Relaxed crystal structures

Ba2YFe3O8 (P4/mmm), relaxed in r2SCAN+U:
{"group": "P4/mmm", "cell": {"a": 3.924, "c": 11.836}, "sites": [["Ba", "2g", 0, 0, 0.3376], ["Y", "1a", 0, 0, 0], ["Fe", "1d", 0.5, 0.5, 0.5], ["Fe", "2h", 0.5, 0.5, 0.1599], ["O", "2e", 0, 0.5, 0.5], ["O", "2h", 0.5, 0.5, 0.3156], ["O", "4i", 0, 0.5, 0.1173]]}
